Crystal record: CaScGaC2 (P-4m2)

CaScGaC2 was modelled from MgScInC2 (P-4m2; itself a randomly generated crystal) by replacing In by Ga, then replacing Mg by Ca.

Method
Structure relaxed by PBEsol in the program VASP. Also run on that structure: G0W0@PBE (VASP). Relaxed separately: the machine-learned potential SevenNet-0 and LDA (GPAW).

Computing times, on virtual CPUs of a shared server
Method | k-points | One run
PBEsol (VASP) | 9×9×7 | not given
LDA (GPAW) | 9×9×7 | 73 s on 2 CPUs
G0W0@PBE (VASP) | 4×4×3 | not given
SevenNet-0 | n/a | under 1 s on 1 CPU
One run is the wall time to compute the 5-atom cell from scratch, at fixed geometry with those k-points, plus any analysis of its bands, orbitals and charges, which differs between methods.

A machine-learned potential finds that this structure, once disturbed, distorts and gains at least 561 meV per atom. The G0W0@PBE k-mesh misses a band edge, which was reached by a step of 0.59 eV along the PBEsol bands. The formation energy's elemental references include diamond-cubic C.

Structure
The crystal is tetragonal (P-4m2). Its primitive cell in POSCAR format:
CaScGaC2
1.0
0 -3.9398 0
3.9398 0 0
0 0 5.2949
C Ca Sc Ga
2 1 1 1
Direct
0.5 0 0.2547
0 0.5 0.7453
0 0 0.5
0.5 0.5 0.5
0 0 0

Stability
At 0 K, PBEsol finds it unstable, with imaginary vibration at the zone centre (down to 104i cm⁻¹). In PBEsol it is unstable against its elements.

Properties
Band gap (eV): PBEsol gives 0.30, G0W0@PBE gives 1.23, LDA gives 0.28
Formation energy (eV/atom): PBEsol gives 0.752, SevenNet-0 gives 0.721, LDA gives 0.737
Volume per atom (Å³): PBEsol gives 16.44, SevenNet-0 gives 16.31, LDA gives 15.84
Harmonic-mean electron mass (m_e): PBEsol gives 1.151
Harmonic-mean hole mass (m_e): PBEsol gives 0.70
Highest TO phonon at Γ (cm⁻¹): PBEsol gives 488, SevenNet-0 gives 521

In PBEsol the gap is indirect; the valence edge is mainly C p; the conduction edge is mainly Sc d.